Relaxed structures from a DFT study of an O vacancy holding one H in amorphous In-Ga-Zn oxide (In:Ga:Zn = 2:3:1)

They can include metastable forms and reference structures, such as a clean host or a free molecule. Learned potentials proposed many of the starting structures, and made any amorphous part.

A periodic cell (Ga36HIn24O101Zn12, charge -1), relaxed in r2SCAN:
174
Lattice="13.1329 0 0 0 13.1329 0 0 0 13.1329" pbc="T T T"
O 3.938 2.064 0.226
Ga 5.028 9.302 0.316
Ga 10.012 1.874 0.424
O 9.599 3.712 0.376
In 7.452 3.629 0.512
O 12.488 9.089 0.499
Ga 3.966 12.289 0.525
O 0.487 0.006 0.636
In 7.512 7.145 0.551
O 10.27 11.575 0.612
Ga 7.115 0.008 0.826
O 11.789 5.287 0.934
Ga 12.838 1.595 0.954
O 3.623 5.143 0.972
In 8.277 10.309 0.976
O 8.251 1.475 1.13
Zn 2.696 6.817 1.199
In 12.554 7.228 1.176
O 6.554 8.875 1.327
O 4.831 10.921 1.335
O 2.004 10.63 1.385
O 0.909 2.882 1.58
O 9.286 6.675 1.599
O 11.167 0.977 1.704
O 3.812 8.392 1.654
Ga 9.995 4.933 1.803
O 5.826 3.204 1.856
O 3.308 0.073 1.98
Ga 4.409 1.663 1.968
O 6.16 6.334 2.149
O 7.473 11.828 2.087
O 0.99 6.26 2.219
Ga 11.039 12.234 2.155
O 5.94 0.665 2.418
Zn 13.011 4.508 2.442
In 1.311 12.356 2.438
O 8.283 4.243 2.546
Ga 2.898 9.686 2.669
O 9.325 9.79 2.714
In 4.58 4.703 2.785
O 12.505 11.257 2.758
Zn 5.392 7.987 2.883
Zn 9.843 7.997 3.025
In 7.24 2.264 3.187
O 3.507 2.753 3.188
O 11.846 7.989 3.24
In 5.611 11.729 3.19
O 11.081 4.8 3.35
Ga 1.703 2.42 3.52
O 1.423 8.828 3.506
O 9.87 12.379 3.602
O 0.77 0.865 3.665
In 7.531 5.863 3.714
O 3.37 6.309 3.811
Ga 1.652 6.987 3.81
Ga 12.794 9.647 3.765
O 4.118 10.256 3.882
O 0.891 3.95 4.024
Ga 8.788 10.851 4.113
O 8.886 2.085 4.334
O 5.782 4.91 4.445
Zn 11.827 6.45 4.522
O 8.825 7.28 4.49
O 6.956 10.651 4.515
O 1.83 11.74 4.466
Ga 10.057 0.757 4.623
O 5.696 7.866 4.788
O 4.694 12.635 4.891
O 11.401 2.052 5.011
O 6.118 2.383 5.01
In 10.176 3.757 5.022
O 0.561 6.442 5.148
Ga 3.422 11.361 5.386
Ga 1.288 0.125 5.461
O 8.307 4.703 5.495
O 12.601 10.051 5.504
In 4.441 1.402 5.552
O 2.373 1.707 5.602
In 4.541 6.178 5.612
Ga 5.947 9.503 5.59
Ga 1.029 4.734 5.67
O 9.656 10.47 5.7
O 11.088 5.49 6.016
Ga 6.743 3.806 6.053
Zn 9.307 6.327 6.134
O 10.261 0.06 6.329
In 11.48 11.492 6.345
O 2.72 4.56 6.446
O 4.359 10.095 6.447
O 12.956 0.233 6.597
Zn 8.813 9.135 6.637
Ga 11.367 1.596 6.818
O 0.152 3.595 6.864
O 2.514 12.256 6.923
O 5.725 5.064 6.972
O 3.469 7.194 7.052
O 6.954 9.302 7.139
Zn 1.892 2.711 7.245
O 7.406 2.608 7.449
O 10.335 3.249 7.369
O 9.377 7.607 7.499
O 4.674 1.301 7.65
Ga 3.631 8.906 7.605
In 11.96 4.774 7.946
O 0.535 6.246 8.015
O 1.876 9.227 8.072
Zn 1.395 11.078 8.054
In 2.609 5.66 8.274
O 12.558 11.443 8.344
Ga 8.841 3.231 8.522
O 11.442 1.188 8.581
Ga 6.15 1.832 8.614
Ga 12.989 0.167 8.656
O 1.42 1.339 8.7
Ga 0.79 7.913 8.74
In 3.377 0.16 8.848
O 8.315 5.008 8.768
In 6.255 5.488 8.899
Ga 6.591 8.974 8.907
Ga 9.025 6.703 9.048
O 4.736 8.922 9.103
O 2.494 3.719 9.199
O 10.855 5.954 9.203
O 5.808 3.495 9.441
O 7.18 7.306 9.421
O 4.318 5.895 9.601
O 12.503 8.695 9.577
O 4.705 11.869 9.743
O 2.022 11.939 9.773
O 6.966 0.645 9.863
O 12.659 3.505 9.909
O 7.545 10.151 10.007
Ga 1.165 2.688 10.054
Ga 4.119 3.583 10.097
O 1.903 6.992 10.083
Zn 12.188 10.632 10.081
Ga 11.441 7.352 10.218
O 4.171 1.671 10.408
O 9.701 7.892 10.38
O 12.597 0.234 10.543
In 11.327 1.922 10.551
In 3.874 7.777 10.639
Ga 8.107 1.932 10.651
Ga 3.488 10.957 10.817
In 6.394 11.78 10.941
Ga 8.944 9.43 11
H 10.497 3.925 11.079
O 10.356 10.684 11.074
O 2.609 9.39 11.187
Ga 1.037 6.413 11.598
O 12.309 6.602 11.638
O 9.622 1.134 11.71
O 1.528 1.947 11.674
In 1.077 12.915 11.728
O 3.987 4.261 11.777
O 5.108 10.189 11.825
O 0.014 10.956 11.763
Zn 9.667 12.324 11.945
Ga 5.115 1.644 11.981
O 6.838 2.426 11.994
In 11.902 4.476 12.073
O 0.963 4.687 12.161
O 2.909 12.063 12.23
O 4.782 7.376 12.45
O 7.834 11.943 12.493
O 11.818 2.359 12.732
O 6.766 5.406 12.717
Ga 4.908 5.535 12.735
O 8.538 8.829 12.687
In 1.274 9.635 12.799
Zn 11.534 10.467 12.818
O 5.538 13.125 12.795
In 2.363 3.403 13.039
O 1.492 7.506 12.994

A periodic cell (Ga36HIn24O101Zn12, charge -1), relaxed in HSE06:
174
Lattice="13.1329 0 0 0 13.1329 0 0 0 13.1329" pbc="T T T"
O 3.961 2.094 0.223
Ga 5.023 9.31 0.319
Ga 10.01 1.874 0.418
O 9.597 3.705 0.379
In 7.457 3.633 0.52
O 12.485 9.062 0.47
Ga 3.976 12.299 0.522
O 0.495 0.007 0.634
In 7.523 7.148 0.559
O 10.269 11.559 0.621
Ga 7.115 0.013 0.824
Ga 12.835 1.588 0.939
O 11.799 5.302 0.927
O 3.646 5.157 0.979
In 8.274 10.312 0.984
O 8.249 1.473 1.121
Zn 2.699 6.821 1.191
In 12.566 7.23 1.196
O 6.555 8.877 1.307
O 4.811 10.924 1.347
O 1.981 10.616 1.393
O 0.905 2.877 1.563
O 9.301 6.672 1.567
O 11.166 0.964 1.683
O 3.818 8.396 1.658
Ga 10.003 4.936 1.789
O 5.843 3.213 1.87
O 3.301 0.089 1.959
Ga 4.41 1.669 1.962
O 7.449 11.825 2.071
O 0.997 6.274 2.23
O 6.186 6.349 2.157
Ga 11.033 12.233 2.159
O 5.934 0.671 2.427
Zn 13.017 4.511 2.431
In 1.315 12.357 2.432
O 8.297 4.234 2.538
Ga 2.901 9.688 2.667
O 9.296 9.788 2.73
In 4.579 4.704 2.788
O 12.504 11.258 2.752
Zn 5.416 7.997 2.879
Zn 9.842 7.995 3.002
O 3.492 2.78 3.139
In 7.222 2.259 3.197
O 11.849 7.995 3.235
In 5.612 11.73 3.192
O 11.079 4.789 3.338
Ga 1.701 2.428 3.463
O 1.432 8.828 3.52
O 9.868 12.377 3.611
O 0.795 0.87 3.655
In 7.541 5.827 3.697
O 3.373 6.306 3.833
Ga 1.66 6.989 3.824
Ga 12.803 9.653 3.764
O 4.116 10.271 3.877
O 0.886 3.935 4.017
Ga 8.798 10.845 4.139
O 8.861 2.071 4.333
O 5.781 4.929 4.434
O 8.837 7.229 4.444
Zn 11.832 6.436 4.512
O 6.962 10.673 4.527
O 1.837 11.755 4.462
Ga 10.03 0.751 4.642
O 5.703 7.903 4.793
O 4.707 12.623 4.898
O 11.364 2.05 5.02
O 6.085 2.402 5.012
In 10.165 3.756 5.007
O 0.561 6.418 5.141
Ga 3.421 11.361 5.386
Ga 1.299 0.138 5.452
O 8.305 4.684 5.49
O 12.585 10.068 5.492
In 4.463 1.365 5.598
O 2.408 1.685 5.614
In 4.583 6.222 5.599
Ga 5.95 9.532 5.604
Ga 1.023 4.711 5.663
O 9.661 10.484 5.729
O 11.072 5.479 6.002
Ga 6.741 3.805 6.059
Zn 9.303 6.338 6.11
O 10.268 0.056 6.339
O 4.341 10.077 6.439
In 11.497 11.505 6.355
O 2.685 4.525 6.473
O 12.964 0.235 6.587
Zn 8.807 9.19 6.712
Ga 11.356 1.603 6.826
O 0.125 3.588 6.857
O 2.527 12.245 6.926
O 5.74 5.09 6.954
O 3.471 7.177 7.04
Zn 1.877 2.704 7.235
O 6.941 9.352 7.164
O 10.329 3.248 7.381
O 7.395 2.613 7.458
O 9.334 7.605 7.487
Ga 3.622 8.886 7.599
O 4.699 1.262 7.675
In 11.948 4.779 7.924
O 0.537 6.237 8.022
O 1.871 9.209 8.07
Zn 1.413 11.07 8.06
In 2.602 5.648 8.264
O 12.571 11.453 8.345
Ga 8.834 3.241 8.524
Ga 13 0.175 8.649
O 11.45 1.186 8.584
Ga 6.156 1.833 8.638
O 1.435 1.335 8.697
Ga 0.784 7.902 8.741
O 8.294 5.008 8.787
In 3.388 0.146 8.858
In 6.237 5.489 8.888
Ga 6.57 8.975 8.921
Ga 9.004 6.701 9.038
O 4.717 8.912 9.104
O 2.486 3.726 9.225
O 10.842 5.958 9.164
O 5.787 3.505 9.427
O 7.159 7.302 9.401
O 4.303 5.904 9.58
O 12.487 8.679 9.562
O 2.042 11.934 9.776
O 4.714 11.87 9.764
O 6.976 0.652 9.882
O 12.661 3.483 9.922
O 7.538 10.137 10.022
Ga 1.167 2.674 10.054
Ga 4.111 3.584 10.105
O 1.892 6.998 10.088
Zn 12.188 10.618 10.075
Ga 11.426 7.335 10.201
O 4.187 1.677 10.415
O 9.689 7.881 10.372
O 12.628 0.251 10.537
In 11.341 1.915 10.552
In 3.853 7.767 10.632
Ga 8.122 1.936 10.662
Ga 3.496 10.96 10.836
In 6.401 11.775 10.945
Ga 8.944 9.418 11.007
H 10.506 3.937 11.091
O 10.353 10.674 11.073
O 2.624 9.392 11.216
Ga 1.03 6.41 11.599
O 12.309 6.577 11.599
O 9.638 1.129 11.708
O 1.542 1.943 11.675
In 1.082 12.909 11.732
O 3.988 4.281 11.775
O 5.111 10.213 11.844
O 0.017 10.951 11.761
Ga 5.132 1.654 11.983
O 6.848 2.443 11.996
Zn 9.66 12.312 11.953
In 11.918 4.471 12.074
O 0.968 4.69 12.177
O 2.909 12.071 12.237
O 4.766 7.378 12.432
O 7.828 11.945 12.491
O 11.818 2.36 12.73
O 6.768 5.416 12.744
Ga 4.914 5.547 12.737
O 8.543 8.838 12.698
O 5.542 0.007 12.806
In 1.267 9.629 12.8
Zn 11.532 10.456 12.815
In 2.373 3.399 13.021
O 1.483 7.503 12.992

A periodic cell (Ga36HIn24O101Zn12, charge +1), relaxed in r2SCAN:
174
Lattice="13.1329 0 0 0 13.1329 0 0 0 13.1329" pbc="T T T"
O 4.009 2.087 0.327
Ga 5.021 9.298 0.322
In 7.409 3.606 0.405
Ga 9.968 1.887 0.47
O 9.498 3.752 0.465
In 7.512 7.179 0.487
O 12.504 9.078 0.486
Ga 3.936 12.256 0.535
O 0.435 0.046 0.649
O 10.274 11.528 0.672
Ga 7.102 0.001 0.834
O 11.712 5.433 0.786
Ga 12.806 1.667 0.871
O 3.686 5.155 1.011
In 8.289 10.31 1.014
O 8.217 1.489 1.198
Zn 2.726 6.812 1.18
In 12.635 7.252 1.242
O 6.565 8.89 1.315
O 4.827 10.909 1.341
O 0.802 3.02 1.405
O 2.003 10.656 1.397
O 11.167 1.015 1.682
O 3.813 8.394 1.657
Ga 10.103 4.994 1.799
O 9.149 6.646 1.754
O 6.059 3.354 1.95
O 3.293 0.03 2.007
Ga 4.361 1.582 2.051
O 6.162 6.353 2.1
O 7.472 11.843 2.107
O 1.053 6.238 2.249
Ga 11.054 12.273 2.17
O 5.929 0.683 2.44
In 1.285 12.393 2.442
Zn 0.028 4.455 2.503
Ga 2.905 9.703 2.669
In 4.666 4.717 2.828
O 9.297 9.787 2.764
O 12.518 11.291 2.795
Zn 5.418 8.04 2.857
O 3.552 2.817 3.144
O 8.737 4.25 3.077
Zn 9.903 8.041 3.083
In 7.303 2.207 3.211
O 11.888 8.031 3.249
In 5.629 11.713 3.189
O 11.354 4.876 3.251
In 7.639 5.994 3.539
O 1.459 8.806 3.516
O 9.87 12.412 3.608
O 0.893 0.884 3.729
Ga 1.728 6.968 3.844
Ga 12.858 9.684 3.804
Ga 1.907 2.381 3.878
O 3.451 6.29 3.869
O 4.159 10.22 3.877
O 1.04 3.931 4.096
Ga 8.813 10.893 4.142
O 5.977 5.061 4.464
Zn 11.929 6.472 4.487
O 8.849 7.309 4.544
O 1.851 11.668 4.452
O 8.754 1.989 4.589
O 6.988 10.721 4.559
Ga 10.056 0.752 4.687
In 10.153 3.785 4.734
O 11.396 2.089 4.846
O 5.788 7.951 4.752
O 5.951 2.487 4.901
O 4.711 12.583 4.9
O 0.629 6.432 5.184
Ga 3.441 11.297 5.374
Ga 1.384 0.052 5.485
O 12.646 10.053 5.546
O 2.485 1.688 5.649
In 4.664 6.365 5.605
Ga 6 9.565 5.613
In 4.563 1.277 5.712
Ga 1.017 4.715 5.739
O 9.689 10.494 5.723
Ga 6.549 3.89 5.932
O 11.095 5.475 5.9
O 8.357 4.56 6.016
Zn 9.368 6.328 6.096
O 10.429 0.118 6.359
In 11.518 11.504 6.359
O 4.384 10.069 6.459
O 13.078 0.299 6.596
O 2.63 4.452 6.609
Zn 8.86 9.13 6.623
Ga 11.651 1.715 6.675
O 0.062 3.498 6.861
O 2.55 12.252 6.909
O 5.634 5.108 6.995
O 3.452 7.177 7.058
O 7.004 9.281 7.147
O 10.476 3.269 7.24
Zn 1.88 2.692 7.321
O 7.222 2.56 7.378
O 9.403 7.581 7.492
Ga 8.751 3.486 7.56
Ga 3.621 8.895 7.612
O 4.693 1.278 7.766
In 11.911 4.831 7.858
O 0.471 6.23 8.024
O 1.862 9.243 8.027
Zn 1.399 11.098 8.04
In 2.588 5.666 8.33
O 12.572 11.482 8.348
O 11.605 1.359 8.479
Ga 13.006 0.2 8.675
Ga 6.161 1.835 8.736
Ga 0.755 7.939 8.677
O 1.424 1.397 8.786
In 3.361 0.182 8.93
O 8.325 4.831 8.946
In 6.122 5.497 8.931
Ga 6.607 8.959 8.9
Ga 9.02 6.758 9.05
O 4.763 8.891 9.085
O 10.755 5.879 9.213
O 7.193 7.228 9.346
O 2.402 3.777 9.363
O 5.753 3.521 9.467
O 12.445 8.687 9.508
O 4.262 5.926 9.695
H 8.552 4.353 9.77
O 4.7 11.876 9.779
O 1.991 11.959 9.776
O 7.046 0.651 9.893
O 1.915 7.084 10.005
O 7.536 10.085 10.049
Zn 12.182 10.629 10.07
Ga 1.065 2.717 10.165
O 12.495 3.537 10.154
Ga 4.061 3.554 10.161
Ga 11.445 7.305 10.173
In 11.114 1.857 10.443
O 9.706 7.863 10.408
O 12.53 0.274 10.544
O 4.161 1.656 10.459
Ga 8.204 1.878 10.748
In 3.879 7.851 10.669
Ga 3.454 10.988 10.836
Ga 8.968 9.416 11.03
In 6.385 11.742 10.977
O 10.367 10.656 11.088
O 2.569 9.421 11.178
Ga 1.112 6.495 11.542
O 12.391 6.505 11.488
In 1.012 12.931 11.742
O 1.48 1.967 11.769
O 5.067 10.161 11.821
O 13.13 10.969 11.759
O 9.608 1.013 11.887
O 4.109 4.18 11.855
Ga 5.093 1.621 12.035
O 6.818 2.362 11.997
Zn 9.671 12.246 12.011
In 12.238 4.434 12.147
O 1.195 4.765 12.105
O 2.87 12.095 12.239
O 4.806 7.388 12.457
O 7.813 11.889 12.529
O 11.686 2.466 12.684
O 6.805 5.433 12.658
Ga 4.935 5.55 12.746
O 8.594 8.815 12.722
In 1.271 9.668 12.814
Zn 11.539 10.459 12.839
O 5.52 13.091 12.813
O 1.508 7.529 12.996
In 2.433 3.415 13.122

A periodic cell (Ga36HIn24O101Zn12, charge +1), relaxed in HSE06:
174
Lattice="13.1329 0 0 0 13.1329 0 0 0 13.1329" pbc="T T T"
O 4.048 2.133 0.334
Ga 5.013 9.293 0.326
In 7.415 3.612 0.397
O 12.499 9.04 0.439
Ga 9.96 1.879 0.475
O 9.489 3.739 0.484
In 7.524 7.18 0.498
Ga 3.938 12.243 0.521
O 0.431 0.055 0.658
O 10.268 11.507 0.68
O 11.697 5.464 0.755
Ga 7.093 13.129 0.828
Ga 12.795 1.668 0.884
O 3.707 5.161 1.018
In 8.28 10.306 1.024
O 8.205 1.474 1.193
Zn 2.729 6.811 1.163
In 12.635 7.249 1.253
O 6.562 8.887 1.297
O 0.8 3.025 1.38
O 1.978 10.644 1.392
O 4.803 10.902 1.354
O 11.158 0.999 1.683
O 9.158 6.64 1.731
O 3.814 8.395 1.662
Ga 10.123 4.997 1.79
O 3.267 0.031 1.966
Ga 4.333 1.559 2.044
O 6.121 3.396 1.974
O 6.177 6.365 2.11
O 7.441 11.835 2.094
Ga 11.042 12.264 2.173
O 1.058 6.256 2.251
O 5.908 0.683 2.438
In 1.277 12.392 2.441
Zn 0.075 4.447 2.515
Ga 2.905 9.709 2.658
In 4.678 4.714 2.825
O 9.268 9.787 2.778
O 12.513 11.288 2.785
Zn 5.426 8.039 2.862
O 3.573 2.812 3.138
O 8.794 4.268 3.088
Zn 9.89 8.039 3.071
In 7.273 2.176 3.212
O 11.395 4.865 3.228
O 11.884 8.04 3.238
In 5.625 11.706 3.192
In 7.646 5.955 3.517
O 1.464 8.812 3.521
O 9.863 12.401 3.616
O 0.926 0.89 3.731
Ga 1.745 6.979 3.842
Ga 12.861 9.689 3.801
Ga 1.947 2.375 3.907
O 3.458 6.281 3.881
O 4.148 10.235 3.871
O 1.087 3.926 4.102
Ga 8.813 10.884 4.167
O 1.844 11.677 4.442
O 5.98 5.058 4.458
Zn 11.949 6.458 4.458
O 8.829 7.282 4.504
O 8.739 1.982 4.552
O 6.985 10.735 4.573
Ga 10.032 0.749 4.684
In 10.162 3.79 4.713
O 5.768 7.974 4.766
O 11.363 2.088 4.864
O 5.948 2.477 4.926
O 4.703 12.587 4.889
O 0.64 6.425 5.168
Ga 3.431 11.303 5.364
Ga 1.383 0.054 5.489
O 12.624 10.073 5.533
In 4.681 6.372 5.602
Ga 5.991 9.581 5.627
In 4.581 1.256 5.74
O 2.509 1.682 5.662
Ga 1.056 4.724 5.735
O 9.684 10.508 5.753
Ga 6.562 3.89 5.929
O 11.07 5.485 5.865
O 8.369 4.548 6.011
Zn 9.345 6.347 6.071
O 10.419 0.109 6.351
In 11.518 11.509 6.373
O 4.364 10.067 6.453
O 13.07 0.309 6.594
O 2.647 4.452 6.627
Ga 11.609 1.693 6.687
Zn 8.842 9.18 6.692
O 0.076 3.544 6.855
O 2.542 12.252 6.89
O 5.67 5.131 6.979
O 3.467 7.169 7.057
O 6.981 9.323 7.173
Zn 1.867 2.699 7.324
O 10.488 3.275 7.254
O 7.237 2.569 7.39
O 9.362 7.584 7.48
Ga 8.763 3.5 7.562
Ga 3.616 8.886 7.606
O 4.715 1.244 7.782
In 11.904 4.876 7.786
O 0.48 6.246 8.01
O 1.862 9.237 8.027
Zn 1.413 11.1 8.039
In 2.582 5.666 8.33
O 12.579 11.493 8.351
O 11.588 1.338 8.486
Ga 13.011 0.21 8.677
Ga 6.176 1.839 8.739
Ga 0.755 7.941 8.68
O 1.432 1.396 8.785
In 6.107 5.494 8.919
Ga 6.588 8.95 8.915
In 3.376 0.189 8.959
O 8.326 4.833 8.953
Ga 9.01 6.755 9.039
O 4.746 8.886 9.091
O 10.759 5.896 9.155
O 7.179 7.216 9.33
O 5.734 3.527 9.448
O 2.395 3.78 9.376
O 12.438 8.675 9.509
O 4.255 5.934 9.675
H 8.562 4.355 9.77
O 4.708 11.88 9.802
O 2.014 11.96 9.766
O 7.055 0.664 9.899
O 1.906 7.081 10.008
O 7.528 10.062 10.067
Zn 12.18 10.619 10.069
Ga 1.069 2.701 10.174
O 12.502 3.501 10.205
Ga 4.054 3.557 10.165
Ga 11.439 7.287 10.16
In 11.116 1.86 10.443
O 9.699 7.843 10.405
O 12.561 0.305 10.545
O 4.17 1.665 10.47
In 3.855 7.842 10.662
Ga 8.223 1.873 10.755
Ga 3.45 10.99 10.841
Ga 8.969 9.397 11.038
In 6.384 11.722 10.984
O 10.359 10.644 11.088
O 2.575 9.422 11.191
O 12.391 6.462 11.445
Ga 1.101 6.486 11.541
O 1.511 1.958 11.772
O 4.101 4.204 11.847
O 5.058 10.183 11.844
O 13.129 10.972 11.761
In 1.006 12.932 11.763
O 9.622 1.001 11.893
Ga 5.11 1.629 12.039
O 6.828 2.379 11.991
Zn 9.657 12.232 12.023
O 1.201 4.768 12.13
In 12.26 4.417 12.168
O 2.86 12.099 12.235
O 4.777 7.39 12.443
O 7.798 11.884 12.528
O 11.678 2.469 12.712
O 6.803 5.447 12.68
Ga 4.937 5.56 12.747
O 8.594 8.819 12.733
In 1.26 9.659 12.807
Zn 11.532 10.443 12.837
O 5.514 13.1 12.821
O 1.505 7.526 12.985
In 2.441 3.408 13.111

A periodic cell (Ga36HIn24O101Zn12, charge +1), relaxed in r2SCAN:
174
Lattice="13.1329 0 0 0 13.1329 0 0 0 13.1329" pbc="T T T"
In 2.379 3.475 0.016
In 7.358 3.611 0.29
Ga 5.033 9.244 0.313
O 3.869 2.059 0.392
Ga 9.945 2.091 0.358
O 9.436 3.906 0.501
In 7.464 7.133 0.521
O 10.158 11.523 0.545
O 12.513 9.16 0.561
Ga 3.865 12.17 0.578
O 0.426 0.09 0.655
Ga 7.03 0.139 0.767
O 11.686 5.471 0.761
Ga 12.767 1.694 0.911
O 3.664 5.171 0.985
O 8.214 1.58 1.072
Zn 2.687 6.821 1.133
In 8.32 10.185 1.1
In 12.631 7.275 1.196
O 6.548 8.857 1.368
O 2.01 10.735 1.351
O 4.744 10.815 1.37
O 0.766 3.032 1.463
O 11.073 1.021 1.574
O 3.783 8.377 1.639
Ga 10.067 5.094 1.822
O 9.145 6.754 1.772
O 7.374 11.815 1.796
O 6.029 3.376 1.876
Ga 4.337 1.556 2.08
O 6.167 6.339 2.134
Ga 10.958 12.279 2.068
O 3.316 13.11 2.069
O 1.042 6.271 2.229
O 5.968 0.715 2.412
Zn 0.009 4.505 2.515
In 1.239 12.423 2.453
Ga 2.933 9.753 2.605
O 12.444 11.342 2.736
In 4.666 4.736 2.799
O 9.379 9.834 2.812
Zn 5.32 7.983 2.888
O 8.703 4.362 3.106
Zn 9.926 8.052 3.137
In 5.636 11.719 3.13
In 7.296 2.336 3.168
O 3.567 2.813 3.179
O 11.34 4.925 3.247
O 11.897 8.048 3.232
O 1.452 8.873 3.436
O 9.781 12.436 3.528
O 0.855 0.935 3.711
In 7.599 6.079 3.659
Ga 12.834 9.717 3.737
O 3.465 6.354 3.836
Ga 1.739 7.041 3.796
Ga 1.872 2.435 3.86
O 4.158 10.224 3.87
O 1.072 4.018 4.095
Ga 8.856 10.896 4.217
O 1.835 11.714 4.429
O 8.772 2.033 4.479
O 5.936 5.053 4.468
Zn 11.961 6.496 4.489
O 7.003 10.717 4.47
Ga 10.044 0.78 4.594
O 8.85 7.404 4.611
In 10.13 3.835 4.733
O 5.783 7.917 4.766
O 4.722 12.602 4.843
O 11.368 2.121 4.867
O 5.996 2.501 4.891
O 0.664 6.52 5.162
Ga 3.439 11.326 5.331
Ga 1.365 0.098 5.463
O 12.633 10.095 5.48
In 4.552 1.315 5.625
O 2.473 1.714 5.611
In 4.607 6.31 5.638
Ga 5.991 9.566 5.564
Ga 1.076 4.817 5.746
O 9.697 10.503 5.787
Ga 6.575 3.912 5.941
O 8.382 4.652 5.949
O 11.118 5.5 5.897
Zn 9.437 6.409 6.151
O 10.354 0.105 6.274
O 4.387 10.104 6.427
In 11.533 11.53 6.357
O 13.015 0.28 6.544
O 2.728 4.542 6.564
Ga 11.462 1.677 6.694
Zn 8.859 9.12 6.671
O 0.152 3.579 6.84
O 2.541 12.269 6.867
O 5.65 5.112 7.014
O 3.464 7.205 7.089
O 6.991 9.335 7.112
O 7.308 2.655 7.333
Zn 1.953 2.78 7.282
O 10.451 3.283 7.279
Ga 8.751 3.738 7.619
O 9.397 7.61 7.595
Ga 3.626 8.933 7.586
O 4.722 1.293 7.68
In 11.962 4.803 7.846
O 0.538 6.223 7.977
O 1.857 9.256 7.992
Zn 1.404 11.101 8.016
In 2.638 5.665 8.368
O 12.582 11.513 8.354
Ga 13.077 0.243 8.548
O 11.537 1.269 8.478
O 1.518 1.4 8.623
Ga 6.201 1.906 8.602
Ga 0.771 7.927 8.624
In 3.395 0.164 8.824
O 8.254 4.901 8.942
Ga 6.594 8.95 8.855
In 6.175 5.446 8.975
O 10.802 5.847 9.147
Ga 8.957 6.625 9.08
O 4.745 8.982 9.074
O 5.67 3.471 9.444
O 2.354 3.761 9.356
O 7.139 7.276 9.389
O 12.434 8.661 9.436
O 7.037 0.647 9.66
O 4.301 5.959 9.719
O 2.043 11.935 9.723
O 4.714 11.861 9.738
O 1.923 7.121 9.997
O 7.566 10.075 10.016
Zn 12.188 10.562 10.024
Ga 1.03 2.553 10.134
Ga 11.419 7.282 10.098
Ga 3.996 3.455 10.152
O 12.486 3.494 10.152
O 12.956 0.624 10.415
O 4.034 1.571 10.447
In 11.199 1.762 10.481
O 9.661 7.674 10.486
In 3.907 7.873 10.633
H 10.518 13.042 10.708
Ga 3.434 11.004 10.77
In 6.372 11.645 10.907
Ga 8.941 9.265 10.979
O 10.393 10.412 11.07
Ga 7.813 1.25 11.16
O 2.607 9.439 11.217
Ga 1.095 6.553 11.523
O 12.378 6.551 11.453
O 9.395 2.037 11.576
O 13.088 11.043 11.721
O 1.548 2.035 11.808
O 4.064 4.13 11.836
O 5.133 10.149 11.828
Zn 9.798 12.195 11.817
In 1.076 12.97 11.79
O 6.549 2.268 12.045
Ga 4.832 1.52 12.076
In 12.224 4.481 12.098
O 7.887 12.657 12.069
O 1.161 4.861 12.184
O 2.894 12.102 12.207
O 4.771 7.393 12.456
O 6.742 5.44 12.619
O 11.701 2.491 12.686
Ga 4.874 5.538 12.672
O 8.464 8.832 12.695
In 1.244 9.727 12.792
Zn 11.481 10.382 12.779
O 5.424 13.025 12.839
O 1.454 7.595 12.988
